Relaxed structures from a DFT study of an O vacancy holding one H in amorphous Ga-Zn oxide (Ga:Zn = 1:2)

They can include metastable forms and reference structures, such as a clean host or a free molecule. Learned potentials proposed many of the starting structures, and made any amorphous part.

A periodic cell (Ga24O84Zn48), relaxed in r2SCAN:
156
Lattice="12.448 0 0 0 12.448 0 0 0 12.448" pbc="T T T"
O 6.547 0.185 0.04
Zn 8.964 2.741 0.138
Zn 4.356 6.431 0.104
Zn 12.255 10.479 0.133
Zn 6.511 4.304 0.164
O 11.466 12.249 0.211
Ga 8.408 12.309 0.203
Ga 11.774 4.395 0.281
Ga 8.997 5.832 0.331
O 10.82 5.952 0.312
Zn 9.307 9.003 0.502
O 2.927 0.015 0.68
Zn 11.938 7.435 0.845
O 3.028 7.683 0.784
Ga 2.486 1.785 0.868
O 10.757 3.001 0.939
Zn 12.036 1.485 1.008
O 7.198 2.716 1.015
O 5.705 9.315 0.98
O 5.967 5.93 1.143
Zn 6.8 7.752 1.103
O 4.107 2.59 1.184
Zn 5.674 1.413 1.307
O 0.787 4.694 1.267
Zn 2.192 10.849 1.537
O 9.036 12.213 1.879
O 8.71 5.222 2.07
O 8.37 8.505 2.094
O 0.323 10.698 2.127
O 1.195 1.991 2.245
Zn 10.848 11.636 2.315
Zn 2.873 7.559 2.654
O 12.361 7.789 2.66
Ga 5.117 9.681 2.674
Zn 10.129 4.129 2.814
O 3.53 10.589 2.849
Ga 1.063 3.93 2.922
Zn 6.91 5.446 2.869
Zn 7.481 2.585 2.971
O 6.433 0.918 3.074
Zn 4.293 3.273 3.083
O 4.756 7.921 3.188
Zn 7.719 11.878 3.217
O 2.788 4.475 3.255
O 11.484 0.768 3.381
Ga 12.269 9.474 3.423
O 9.253 2.623 3.578
O 10.55 10.111 3.57
O 6.445 10.533 3.575
O 6.114 3.848 3.702
O 11.816 4.557 3.796
Ga 8.598 8.251 3.845
Ga 0.752 1.169 3.898
Zn 11.723 6.514 3.997
Zn 3.453 12.077 4.045
O 3.864 1.715 4.269
O 7.213 6.861 4.254
O 2.141 7.151 4.324
Ga 10.116 1.346 4.491
O 9.936 7.154 4.545
O 1.042 2.801 4.73
O 1.631 12.279 4.681
Zn 5.61 0.983 4.826
Zn 2.925 5.495 4.837
Ga 5.493 7.405 4.798
O 9.044 12.338 4.917
O 0.569 9.541 5.136
O 8.245 9.336 5.295
Zn 9.817 10.543 5.286
O 4.761 5.873 5.461
Zn 8.586 6.05 5.528
Zn 6.389 10.343 5.484
Zn 6.648 3.645 5.604
O 4.705 11.775 5.569
Zn 2.768 2.515 5.684
Zn 12.055 3.749 5.699
Ga 1.246 7.918 5.722
O 8.448 4.237 5.856
O 5.361 8.777 5.945
O 10.927 2.092 6.029
O 12.255 6.813 5.953
Zn 0.96 11.209 6.132
O 6.812 1.655 6.176
Zn 10.687 7.787 6.423
O 2.784 4.372 6.531
Zn 8.142 0.313 6.616
Zn 3.912 9.269 7.043
O 10.326 9.667 7.019
Ga 3.682 12.236 7.021
Ga 4.436 5.108 7.096
O 2.392 8.021 7.147
O 7.327 11.055 7.125
O 2.746 1.34 7.206
Zn 9.3 3.218 7.174
O 8.936 7.14 7.155
O 5.659 3.827 7.321
Zn 8.291 9.092 7.317
O 2.542 10.786 7.314
O 11.987 11.998 7.343
O 12.197 3.813 7.647
Ga 11.295 1.25 7.725
O 9.387 1.294 7.904
Zn 5.915 2.025 7.916
Zn 1.603 4.204 8.053
O 4.999 0.282 8.308
Ga 11.251 10.574 8.33
O 4.148 6.225 8.513
Ga 6.098 11.223 8.508
O 5.066 9.75 8.552
Ga 9.047 6.188 8.714
Ga 2.555 7.161 8.735
O 9.433 4.332 8.758
Zn 2.943 1.284 9.133
Zn 11.413 4.918 9.053
O 1.337 5.878 9.171
Zn 1.767 10.366 9.182
O 8.106 9.028 9.322
O 12.442 9.535 9.252
O 7.36 6.035 9.439
O 10.681 6.689 9.462
Zn 8.531 1.062 9.594
O 11.8 1.525 9.562
O 6.985 2.218 9.571
O 2.184 3.066 9.585
O 10.165 11.348 9.653
O 7.264 11.875 9.814
Zn 7.577 4.066 9.939
Zn 5.362 5.884 9.942
O 2.115 12.111 9.929
O 2.691 8.53 10.026
Ga 8.567 10.558 10.157
Zn 4.622 9.123 10.304
Ga 0.64 2.538 10.428
Zn 11.628 8.086 10.387
Zn 7.307 7.7 10.506
Zn 5.961 0.979 10.724
Zn 10.99 0.27 10.864
O 4.071 1.417 10.878
O 5.61 4.238 10.899
O 12.389 4.285 10.907
Ga 1.416 5.543 11.021
Zn 3.853 3.413 11.081
O 5.387 7.521 11.057
O 4.614 10.902 11.1
Ga 3.238 12.073 11.358
O 9.182 1.077 11.461
O 3.103 5.178 11.557
O 0.686 7.189 11.602
O 8.443 4.419 11.714
Ga 2.096 8.413 11.84
O 8.37 10.531 12
O 1.068 1.969 12.099
O 8.281 7.418 12.159
O 11.104 8.947 12.205
O 1.688 10.142 12.171
Zn 6.028 10.777 12.375

A periodic cell (Ga24HO83Zn48, charge +1), relaxed in r2SCAN:
156
Lattice="12.448 0 0 0 12.448 0 0 0 12.448" pbc="T T T"
Ga 11.702 4.384 0.011
Zn 12.279 10.496 0.035
O 6.508 0.065 0.068
Zn 8.923 2.737 0.115
O 11.495 12.251 0.122
Zn 6.425 4.333 0.154
Ga 1.842 5.8 0.205
O 10.795 5.949 0.229
Ga 8.38 12.279 0.178
Ga 8.97 5.795 0.28
Zn 9.341 9.051 0.313
Zn 4.889 7.291 0.367
O 2.772 12.427 0.616
Ga 2.453 1.764 0.777
O 2.928 7.261 0.76
Zn 11.778 7.506 0.809
Zn 12.026 1.51 0.867
O 10.765 3.038 0.885
O 7.142 2.714 0.983
O 5.734 9.059 1.023
O 0.751 4.698 1.145
O 4.074 2.529 1.169
O 6.119 6.01 1.183
Zn 5.661 1.369 1.283
Zn 7.177 7.702 1.511
Zn 2.108 10.867 1.588
O 9.052 12.103 1.839
O 8.746 5.202 2.032
O 8.687 8.678 2.069
O 0.214 10.661 2.098
O 1.149 2.037 2.177
Zn 10.856 11.616 2.318
O 12.35 7.767 2.598
Zn 10.172 4.1 2.727
Ga 5.076 9.642 2.685
Zn 2.817 7.356 2.759
O 3.558 10.641 2.767
Zn 7.473 2.553 2.943
Ga 1.054 3.879 2.928
Zn 6.963 5.333 2.889
O 6.434 0.881 3.06
Zn 4.254 3.254 3.05
O 2.764 4.558 3.08
O 4.596 7.915 3.21
Zn 7.72 11.859 3.201
O 11.481 0.729 3.391
Ga 12.289 9.421 3.425
O 9.265 2.604 3.496
O 6.475 10.452 3.482
O 6.082 3.786 3.68
O 11.866 4.538 3.703
O 10.547 10.037 3.703
Ga 0.757 1.159 3.84
Ga 9.108 8.626 3.803
Zn 11.814 6.488 4.025
Zn 3.478 12.111 4
O 7.175 6.883 4.074
O 3.842 1.736 4.272
O 1.917 6.934 4.331
Ga 10.124 1.372 4.469
O 10.023 7.191 4.512
O 1.613 12.206 4.53
O 1.072 2.788 4.689
Ga 5.519 7.346 4.744
Zn 5.607 1.018 4.814
Zn 2.896 5.364 4.844
O 9.062 12.358 4.9
O 0.623 9.473 5.098
Zn 8.533 6.149 5.327
O 8.315 9.418 5.26
O 4.723 5.843 5.417
Zn 6.415 10.298 5.411
Zn 9.886 10.669 5.471
O 4.742 11.759 5.494
Zn 6.644 3.685 5.594
Zn 12.132 3.751 5.723
O 8.446 4.315 5.729
Zn 2.759 2.467 5.761
Ga 1.219 7.847 5.782
O 5.402 8.727 5.893
O 10.92 2.129 6.018
O 12.224 6.747 6.016
Zn 0.981 11.19 6.052
O 6.812 1.688 6.157
O 2.796 4.314 6.535
Zn 10.663 7.696 6.494
Zn 8.109 0.329 6.583
Zn 9.275 3.241 7.037
Zn 3.92 9.083 7.01
Ga 3.687 12.128 6.955
O 2.611 1.145 7.125
Ga 4.438 5.119 7.096
O 8.835 7.121 7.065
O 10.328 9.59 7.061
O 7.33 11.051 7.069
O 2.371 7.935 7.18
O 2.538 10.681 7.2
O 11.898 11.918 7.205
O 5.677 3.842 7.318
Zn 8.263 9.065 7.266
O 12.252 3.923 7.629
Ga 11.247 1.172 7.664
O 9.351 1.295 7.865
Zn 5.885 2.031 7.9
Zn 1.566 4.53 8.135
O 4.969 0.286 8.226
Ga 11.261 10.535 8.329
Ga 6.086 11.247 8.415
O 4.203 6.293 8.47
O 5.001 9.818 8.46
Ga 8.948 6.153 8.609
O 9.313 4.298 8.665
Ga 2.355 6.823 8.7
Zn 1.811 10.205 9.032
Zn 2.799 1.148 9.056
Zn 11.259 4.807 9.062
O 12.439 9.485 9.247
O 10.612 6.667 9.33
O 8.072 9.026 9.276
O 11.855 1.417 9.441
O 2.208 3.014 9.46
O 7.325 6.036 9.466
Zn 8.498 1.121 9.563
O 6.906 2.206 9.598
O 10.148 11.331 9.616
O 7.221 11.893 9.755
Zn 7.495 4.059 9.911
O 2.14 11.926 9.874
Zn 5.315 5.917 9.956
O 2.635 8.387 9.952
Zn 4.53 9.103 10.137
Ga 8.524 10.577 10.067
Ga 0.618 2.577 10.298
Zn 11.519 8.038 10.277
H 2.282 5.003 10.55
Zn 7.348 7.705 10.52
Zn 5.948 0.863 10.723
O 12.088 4.096 10.7
Zn 10.978 0.278 10.787
O 4.048 1.266 10.835
Zn 3.872 3.227 10.881
O 5.491 4.261 10.908
O 5.405 7.607 10.977
O 4.57 10.73 11.216
Ga 3.22 11.957 11.338
O 9.151 1.059 11.443
O 2.801 4.912 11.372
O 8.381 4.398 11.678
Ga 2.024 8.373 11.697
O 0.725 7.068 11.789
O 8.282 10.509 11.919
O 1.061 2.049 12.009
O 11.133 8.963 12.04
O 8.297 7.431 12.188
O 1.723 10.036 12.253
Zn 6.073 10.585 12.371

A periodic cell (Ga24HO83Zn48, charge +1), relaxed in HSE06:
156
Lattice="12.448 0 0 0 12.448 0 0 0 12.448" pbc="T T T"
Ga 11.705 4.387 0.019
Zn 12.275 10.492 0.049
O 6.514 0.066 0.06
Zn 8.923 2.741 0.108
Zn 6.425 4.336 0.144
O 11.504 12.254 0.116
Ga 1.847 5.791 0.203
Ga 8.38 12.273 0.169
Ga 8.97 5.792 0.291
O 10.792 5.94 0.251
Zn 9.329 9.049 0.308
Zn 4.896 7.296 0.363
O 2.759 12.428 0.598
Ga 2.449 1.759 0.785
O 2.931 7.25 0.755
Zn 11.782 7.5 0.811
Zn 12.032 1.514 0.855
O 10.767 3.039 0.879
O 7.144 2.716 0.979
O 5.737 9.066 1.028
O 0.758 4.693 1.142
O 4.068 2.51 1.181
O 6.121 6.014 1.179
Zn 5.673 1.37 1.283
Zn 7.177 7.708 1.512
Zn 2.114 10.865 1.574
O 9.051 12.084 1.824
O 8.739 5.191 2.032
O 8.7 8.661 2.072
O 0.215 10.664 2.106
O 1.144 2.032 2.179
Zn 10.856 11.619 2.336
O 12.345 7.773 2.605
Zn 10.17 4.091 2.725
Ga 5.08 9.649 2.687
Zn 2.831 7.37 2.757
O 3.565 10.645 2.755
Zn 7.477 2.554 2.938
Ga 1.05 3.872 2.928
Zn 6.952 5.332 2.887
O 6.44 0.883 3.059
Zn 4.25 3.243 3.056
O 2.754 4.542 3.093
O 4.606 7.925 3.209
Zn 7.721 11.863 3.191
O 11.478 0.725 3.41
Ga 12.292 9.423 3.425
O 9.268 2.598 3.505
O 6.476 10.457 3.482
O 6.084 3.779 3.68
O 11.87 4.539 3.696
O 10.552 10.029 3.707
Ga 0.752 1.157 3.838
Ga 9.123 8.62 3.801
Zn 11.814 6.489 4.028
Zn 3.472 12.097 4.012
O 7.161 6.867 4.083
O 3.842 1.73 4.279
O 1.934 6.953 4.33
Ga 10.126 1.373 4.48
O 10.019 7.184 4.513
O 1.611 12.215 4.533
O 1.062 2.779 4.686
Ga 5.513 7.344 4.744
Zn 5.604 1.013 4.81
Zn 2.89 5.371 4.842
O 9.068 12.361 4.907
O 0.631 9.48 5.092
Zn 8.524 6.154 5.336
O 8.321 9.403 5.253
O 4.712 5.851 5.419
Zn 6.422 10.281 5.407
Zn 9.874 10.663 5.463
O 4.739 11.758 5.497
Zn 6.651 3.681 5.598
Zn 12.133 3.737 5.728
O 8.447 4.318 5.744
Zn 2.753 2.461 5.758
Ga 1.228 7.858 5.776
O 5.396 8.723 5.885
O 10.917 2.123 6.032
O 12.232 6.771 6.006
Zn 0.991 11.192 6.054
O 6.808 1.684 6.155
O 2.789 4.313 6.528
Zn 10.661 7.702 6.481
Zn 8.108 0.331 6.58
Zn 9.283 3.249 7.048
Zn 3.925 9.086 7.014
Ga 3.698 12.128 6.961
O 2.626 1.141 7.125
Ga 4.426 5.115 7.086
O 8.845 7.119 7.071
O 10.328 9.597 7.059
O 7.336 11.046 7.062
O 2.368 7.946 7.181
O 2.543 10.691 7.209
O 11.902 11.919 7.216
O 5.655 3.837 7.304
Zn 8.274 9.059 7.27
O 12.24 3.946 7.629
Ga 11.239 1.162 7.673
O 9.351 1.29 7.87
Zn 5.892 2.033 7.896
Zn 1.561 4.525 8.129
O 4.981 0.278 8.221
Ga 11.256 10.538 8.324
Ga 6.094 11.243 8.402
O 4.197 6.282 8.463
O 5.012 9.818 8.461
Ga 8.952 6.155 8.611
O 9.31 4.305 8.673
Ga 2.357 6.833 8.698
Zn 1.802 10.211 9.036
Zn 2.77 1.144 9.051
Zn 11.255 4.815 9.075
O 12.429 9.492 9.241
O 10.602 6.672 9.342
O 8.078 9.03 9.282
O 11.858 1.422 9.441
O 2.195 3.005 9.462
O 7.331 6.043 9.462
Zn 8.492 1.119 9.565
O 6.91 2.21 9.594
O 10.147 11.327 9.613
O 7.223 11.888 9.744
Zn 7.497 4.067 9.914
Zn 5.325 5.93 9.943
O 2.138 11.927 9.883
O 2.634 8.388 9.963
Zn 4.524 9.112 10.135
Ga 8.524 10.581 10.062
Ga 0.61 2.585 10.307
Zn 11.512 8.05 10.276
H 2.288 5.033 10.541
Zn 7.353 7.703 10.523
Zn 5.951 0.861 10.71
O 12.078 4.093 10.71
Zn 10.978 0.273 10.784
O 4.054 1.271 10.826
Zn 3.867 3.236 10.851
O 5.488 4.269 10.898
O 5.409 7.617 10.973
O 4.564 10.735 11.219
Ga 3.235 11.979 11.328
O 9.15 1.054 11.443
O 2.793 4.912 11.364
O 8.378 4.404 11.682
Ga 2.021 8.359 11.702
O 0.73 7.056 11.8
O 8.281 10.511 11.909
O 1.069 2.061 12.012
O 11.13 8.958 12.051
O 8.298 7.423 12.193
O 1.71 10.008 12.269
Zn 6.068 10.589 12.365

A periodic cell (Ga24HO83Zn48, charge +1), relaxed in r2SCAN:
156
Lattice="12.448 0 0 0 12.448 0 0 0 12.448" pbc="T T T"
Zn 6.114 10.513 0.02
Zn 12.281 10.46 0.017
O 6.51 0.005 0.134
Zn 8.838 2.682 0.158
Ga 11.537 4.292 0.188
O 11.389 12.146 0.195
Ga 8.374 12.214 0.218
Zn 6.439 4.394 0.277
O 10.763 5.918 0.336
Zn 9.36 8.967 0.258
Ga 8.938 5.794 0.408
Zn 4.812 7.3 0.467
O 10.718 2.783 0.647
Zn 11.856 7.469 0.737
O 2.953 12.356 0.763
Zn 12.011 1.389 0.938
Ga 2.458 1.65 0.891
O 2.959 7.573 0.851
O 7.044 2.686 0.979
O 4.05 2.546 1.127
O 0.698 4.639 1.096
O 5.759 9.018 1.161
Zn 5.606 1.3 1.3
O 6.082 6.046 1.271
Zn 7.207 7.72 1.51
Zn 2.165 10.734 1.555
O 9.01 12.023 1.886
O 8.803 8.565 2.084
O 0.273 10.719 2.13
O 1.144 1.993 2.214
O 8.675 5.299 2.197
Zn 10.843 11.562 2.248
O 12.435 7.864 2.515
Zn 2.636 7.292 2.726
Ga 5.003 9.542 2.79
Zn 7.401 2.546 2.91
Ga 1.028 3.878 2.865
O 3.486 10.54 2.878
Zn 4.243 3.315 3
Zn 6.854 5.426 2.985
O 6.411 0.851 3.069
O 2.723 4.563 3.148
Zn 7.649 11.802 3.206
O 11.467 0.682 3.329
O 9.236 2.547 3.299
O 4.419 7.871 3.393
Ga 12.349 9.484 3.428
Zn 9.768 4.374 3.493
O 6.409 10.406 3.558
O 6.05 3.802 3.702
O 10.595 10.061 3.725
Ga 0.721 1.103 3.844
O 11.835 4.576 3.804
Zn 11.947 6.512 3.811
Ga 9.25 8.639 3.808
Zn 3.475 12.068 4.005
O 3.888 1.683 4.116
Ga 10.057 1.333 4.327
O 7.101 6.881 4.251
O 1.624 6.838 4.359
O 1.082 2.752 4.644
O 10.252 7.241 4.593
O 1.634 12.261 4.665
Zn 5.639 1.018 4.838
Zn 2.83 5.378 4.898
Ga 5.436 7.378 4.878
O 8.995 12.358 4.867
O 0.599 9.498 5.152
O 8.393 9.353 5.286
O 8.627 4.399 5.389
Zn 2.841 2.389 5.541
Zn 8.516 6.333 5.459
Zn 6.482 10.287 5.462
Zn 9.856 10.733 5.47
Zn 12.107 3.605 5.633
Zn 6.735 3.737 5.568
O 4.575 5.924 5.559
O 4.702 11.84 5.552
O 10.786 2.162 5.838
Ga 1.317 7.945 5.82
O 5.457 8.765 6.03
O 6.878 1.754 6.141
Zn 0.931 11.257 6.162
O 2.852 4.18 6.5
Zn 10.664 7.937 6.491
Zn 8.204 0.403 6.621
O 12.317 6.949 6.559
Zn 9.386 3.321 6.842
Ga 3.627 12.249 6.98
O 8.96 7.181 7.143
O 2.516 7.926 7.15
Zn 3.941 9.216 7.087
O 10.341 9.784 7.099
O 7.338 11.124 7.071
O 2.662 1.368 7.205
Ga 4.409 5.092 7.197
O 5.794 3.938 7.279
Zn 8.269 9.098 7.348
O 2.52 10.78 7.265
O 11.968 12.14 7.325
H 0.109 6.714 7.484
O 12.335 3.283 7.613
Ga 11.382 1.476 7.746
O 9.445 1.391 7.864
Zn 5.982 2.121 7.904
Zn 1.822 3.328 7.868
O 4.963 0.396 8.236
O 9.811 4.367 8.361
Ga 11.283 10.728 8.385
Ga 6.083 11.332 8.423
Ga 9.231 6.11 8.643
O 4.977 9.93 8.553
O 3.907 6.032 8.66
Ga 2.168 6.864 8.75
Zn 11.622 4.768 9.056
Zn 3.128 1.09 9.241
O 0.018 9.615 9.226
Zn 1.872 10.238 9.175
O 10.9 6.62 9.323
O 7.996 9.007 9.311
O 7.602 5.94 9.412
Zn 8.574 1.156 9.537
O 6.982 2.26 9.602
O 2.265 2.817 9.646
O 11.774 1.512 9.664
O 10.094 11.363 9.675
O 7.231 11.93 9.76
Zn 7.284 4.16 10.032
O 2.651 8.43 10.015
O 2.289 11.938 9.977
Ga 8.48 10.554 10.095
Zn 11.762 8.049 10.243
Zn 4.573 9.04 10.175
Zn 4.574 5.773 10.435
Ga 0.676 2.474 10.479
Zn 7.266 7.508 10.464
Zn 6.109 0.919 10.803
Zn 10.889 0.297 10.89
O 0.019 4.25 10.914
O 4.209 1.217 11.005
O 5.554 4.212 11.019
O 5.359 7.485 11.02
Zn 3.94 3.163 11.38
O 4.592 10.585 11.36
O 9.052 1.011 11.465
Ga 3.343 11.896 11.46
O 3.103 4.937 11.554
O 0.726 7.058 11.686
O 8.377 4.403 11.787
Ga 2.119 8.32 11.819
Ga 1.426 5.332 11.892
O 8.259 10.451 11.95
O 11.156 8.924 12.017
O 1.092 1.819 12.109
O 8.252 7.391 12.193
O 1.69 10.037 12.222

A periodic cell (Ga24HO83Zn48, charge +1), relaxed in HSE06:
156
Lattice="12.448 0 0 0 12.448 0 0 0 12.448" pbc="T T T"
Zn 12.313 10.496 0.102
O 6.487 12.431 0.115
Zn 8.832 2.681 0.165
Ga 11.534 4.319 0.176
Ga 8.344 12.205 0.209
O 11.403 12.167 0.217
Zn 6.416 4.383 0.269
Zn 9.306 8.972 0.291
Ga 8.921 5.788 0.431
O 10.738 5.918 0.38
Zn 4.841 7.296 0.423
O 10.726 2.794 0.573
O 2.933 12.339 0.731
Zn 11.842 7.456 0.778
O 2.994 7.551 0.839
Zn 12.035 1.426 0.876
Ga 2.453 1.631 0.872
O 7.02 2.669 0.957
O 4.039 2.519 1.121
O 0.671 4.62 1.151
O 5.762 9.006 1.151
Zn 5.598 1.278 1.29
O 6.067 6.027 1.277
Zn 7.189 7.692 1.518
Zn 2.19 10.716 1.553
O 8.985 11.991 1.864
O 8.762 8.555 2.101
O 1.124 1.944 2.176
O 8.649 5.31 2.218
O 0.296 10.729 2.162
Zn 10.827 11.584 2.249
O 12.385 7.859 2.567
Zn 2.711 7.285 2.717
Ga 5.03 9.534 2.786
Zn 7.361 2.557 2.891
Ga 1.023 3.841 2.883
O 3.516 10.529 2.865
Zn 4.24 3.28 3.001
Zn 6.831 5.422 3.009
O 6.4 0.849 3.06
O 2.722 4.526 3.141
O 9.209 2.561 3.218
Zn 7.639 11.809 3.207
O 11.43 0.664 3.353
O 4.467 7.869 3.395
Ga 12.328 9.488 3.433
Zn 9.742 4.375 3.525
O 6.418 10.397 3.564
O 6.039 3.796 3.735
O 10.577 10.063 3.72
Ga 0.699 1.05 3.792
O 11.839 4.566 3.816
Ga 9.232 8.645 3.809
Zn 11.928 6.497 3.861
Zn 3.481 12.041 4.015
O 3.89 1.651 4.107
Ga 9.998 1.361 4.284
O 7.072 6.848 4.303
O 1.703 6.866 4.336
O 1.088 2.7 4.561
O 10.205 7.244 4.58
O 1.638 12.259 4.653
Zn 5.636 1.012 4.834
Zn 2.834 5.352 4.876
Ga 5.425 7.375 4.91
O 8.955 12.381 4.855
O 0.606 9.509 5.143
O 8.379 9.35 5.288
O 8.637 4.417 5.449
Zn 9.811 10.753 5.446
Zn 2.805 2.329 5.515
Zn 8.509 6.349 5.497
Zn 6.464 10.29 5.475
Zn 12.112 3.494 5.581
Zn 6.773 3.722 5.612
O 4.518 5.969 5.618
O 4.718 11.82 5.553
O 10.668 2.203 5.764
Ga 1.344 7.962 5.773
O 5.416 8.775 6.037
O 6.847 1.749 6.152
Zn 0.946 11.266 6.156
O 12.295 6.952 6.371
Zn 10.651 7.971 6.445
O 2.825 4.137 6.462
Zn 8.234 0.468 6.63
Zn 9.617 3.488 6.895
Ga 3.668 12.212 6.994
Zn 3.91 9.179 7.11
O 10.338 9.807 7.077
O 7.356 11.144 7.073
O 2.721 1.329 7.198
Ga 4.343 5.049 7.197
H 0.092 6.51 7.202
O 8.989 7.213 7.166
O 2.42 7.923 7.208
O 5.754 3.939 7.297
O 2.53 10.765 7.258
O 11.97 12.129 7.313
O 0.008 2.968 7.431
Zn 8.283 9.109 7.356
Ga 11.429 1.445 7.787
Zn 1.837 3.224 7.836
O 9.495 1.431 7.897
Zn 5.967 2.116 7.909
O 10.337 4.659 8.21
O 4.979 0.365 8.252
Ga 11.257 10.758 8.358
Ga 6.096 11.306 8.416
O 4.965 9.92 8.557
O 3.734 5.925 8.671
Ga 9.353 6.147 8.654
Ga 2.052 6.825 8.752
Zn 3.104 1.076 9.246
Zn 12.05 5.432 9.208
O 0.005 9.697 9.233
Zn 1.864 10.24 9.158
O 7.964 9.014 9.313
O 7.717 5.875 9.378
Zn 8.585 1.148 9.54
O 10.788 6.895 9.545
O 6.996 2.256 9.592
O 2.271 2.82 9.642
O 11.797 1.498 9.704
O 10.087 11.342 9.686
O 7.229 11.921 9.756
O 2.594 8.337 10.012
O 2.31 11.91 9.975
Zn 7.263 4.153 10.052
Ga 8.465 10.551 10.094
Zn 4.539 9 10.157
Zn 11.605 8.351 10.346
Zn 4.515 5.754 10.417
Zn 7.301 7.446 10.429
Ga 0.656 2.55 10.461
Zn 6.112 0.914 10.781
Zn 10.885 0.292 10.906
O 4.213 1.196 10.995
O 5.535 4.21 10.998
O 0.074 4.327 10.956
O 5.368 7.443 10.961
Zn 3.926 3.149 11.364
O 4.559 10.523 11.368
Ga 3.366 11.882 11.447
O 9.039 0.994 11.473
O 3.109 4.929 11.6
O 8.35 4.405 11.812
O 0.736 7.024 11.786
Ga 2.1 8.285 11.835
O 8.237 10.445 11.94
Ga 1.463 5.327 12.029
O 1.123 1.88 12.077
O 8.234 7.377 12.197
O 11.139 8.987 12.15
O 1.685 9.996 12.235
Zn 6.107 10.489 12.438

A periodic cell (Ga24HO83Zn48, charge +1), relaxed in r2SCAN:
156
Lattice="12.448 0 0 0 12.448 0 0 0 12.448" pbc="T T T"
Ga 11.757 4.42 0.022
Zn 8.909 2.767 0.101
Zn 12.261 10.539 0.096
Zn 6.115 10.574 0.132
O 6.513 0.058 0.157
Ga 9.033 5.863 0.239
O 10.871 6.015 0.226
Ga 8.377 12.263 0.237
Zn 6.531 4.444 0.255
Zn 9.372 9.052 0.277
O 11.347 12.227 0.291
Zn 4.817 7.367 0.485
O 2.873 7.385 0.651
O 2.981 0.03 0.801
O 10.759 3.08 0.829
Zn 11.961 7.506 0.781
Ga 2.43 1.767 0.906
O 0.915 4.747 0.943
Zn 11.929 1.509 1.041
O 7.117 2.74 0.97
O 4.031 2.671 1.117
O 6.098 6.1 1.218
O 5.7 9.042 1.206
Zn 5.604 1.416 1.277
Zn 7.224 7.738 1.51
Zn 2.146 10.902 1.59
O 8.991 12.063 1.908
O 8.682 5.29 1.972
O 8.736 8.714 2.067
O 0.275 10.855 2.131
O 1.19 2.147 2.268
Zn 10.821 11.623 2.323
O 0.474 8.017 2.364
Zn 10.109 4.166 2.627
Ga 1.056 4.017 2.788
Zn 2.36 7.506 2.848
Zn 7.374 2.597 2.934
Zn 6.959 5.421 2.929
Ga 4.947 9.577 2.862
O 3.448 10.611 2.908
Zn 4.211 3.442 3.019
O 6.369 0.91 3.058
O 11.435 0.869 3.245
O 2.704 4.724 3.192
Zn 7.617 11.86 3.215
O 11.851 4.639 3.251
O 4.23 7.873 3.296
O 9.18 2.676 3.394
Ga 0.023 9.524 3.371
O 6.374 10.463 3.559
O 6.025 3.874 3.674
O 10.691 10.016 3.688
Ga 9.328 8.619 3.765
Ga 0.644 1.329 3.897
Zn 3.377 12.183 3.989
O 3.851 1.807 4.143
O 7.023 6.872 4.206
Zn 11.855 6.252 4.309
O 10.132 7.084 4.304
Ga 10.043 1.442 4.357
O 1.385 6.91 4.593
O 1.567 0.014 4.674
O 0.974 2.944 4.737
Zn 5.579 1.015 4.826
Ga 5.322 7.316 4.761
O 9.062 12.372 4.824
Zn 2.601 5.466 4.998
O 0.801 9.673 5.038
Zn 8.636 6.254 5.307
O 8.478 9.32 5.257
Zn 6.674 10.124 5.427
Zn 9.931 10.72 5.447
Zn 2.75 2.512 5.527
O 4.551 11.892 5.55
Zn 6.617 3.735 5.576
O 4.427 5.953 5.566
O 8.372 4.422 5.727
O 5.296 8.832 5.758
O 10.797 2.188 5.885
Zn 12.037 3.742 5.877
Ga 1.063 8.105 5.958
O 6.834 1.722 6.128
Zn 0.869 11.37 6.098
O 11.892 5.575 6.169
Zn 8.209 0.392 6.56
O 2.69 4.271 6.604
Zn 3.912 9.593 6.757
Zn 9.291 3.253 6.884
O 2.563 8.079 7.026
H 12.327 8.138 7.043
O 7.298 11.164 6.981
Ga 3.546 12.397 6.972
Zn 11.108 6.984 7.149
O 9.129 7.068 7.086
O 10.326 9.91 7.124
O 2.626 1.502 7.225
Ga 4.317 5.041 7.152
O 5.629 3.856 7.29
Zn 8.616 8.974 7.316
O 2.458 10.902 7.267
O 12.024 12.132 7.38
Ga 11.375 1.413 7.808
O 9.444 1.327 7.864
Zn 5.989 2.078 7.896
O 12.264 3.135 7.851
Zn 1.747 3.25 7.932
O 4.908 0.4 8.244
Ga 6.068 11.342 8.318
O 4.953 9.917 8.43
Ga 11.248 10.748 8.422
O 9.506 4.236 8.557
Ga 9.05 6.032 8.607
Ga 2.935 7.467 8.637
O 3.966 6.037 8.679
Zn 11.335 4.499 9.106
Zn 1.736 10.488 9.136
O 10.876 6.608 9.173
Zn 3.205 1.173 9.283
O 8.05 8.998 9.255
O 12.444 9.646 9.311
O 7.434 5.986 9.396
Zn 8.595 1.111 9.541
O 7.003 2.216 9.568
O 11.815 1.317 9.711
O 2.27 2.826 9.73
O 10.063 11.363 9.735
O 7.177 11.897 9.722
Zn 7.368 4.107 9.97
O 2.71 8.648 9.976
O 2.309 12.052 10.023
Ga 8.441 10.553 10.078
Zn 4.726 9.25 10.178
Zn 11.688 8.031 10.293
Zn 7.284 7.59 10.445
Ga 0.64 2.419 10.486
Zn 4.793 5.805 10.465
O 12.225 4.064 10.739
Zn 6.138 0.913 10.796
Zn 10.886 0.245 10.96
O 4.257 1.269 11.044
O 5.643 4.184 11.004
O 5.35 7.609 10.989
Zn 3.948 3.234 11.358
O 3.199 5.043 11.383
O 4.6 10.667 11.43
O 9.062 1.067 11.491
O 0.786 7.157 11.547
Ga 3.364 11.998 11.505
O 8.466 4.445 11.656
Ga 2.07 8.493 11.757
O 8.235 10.499 11.946
O 8.292 7.466 12.138
O 11.187 8.962 12.076
O 1.009 1.867 12.182
O 1.711 10.171 12.237
Ga 1.962 5.824 12.352
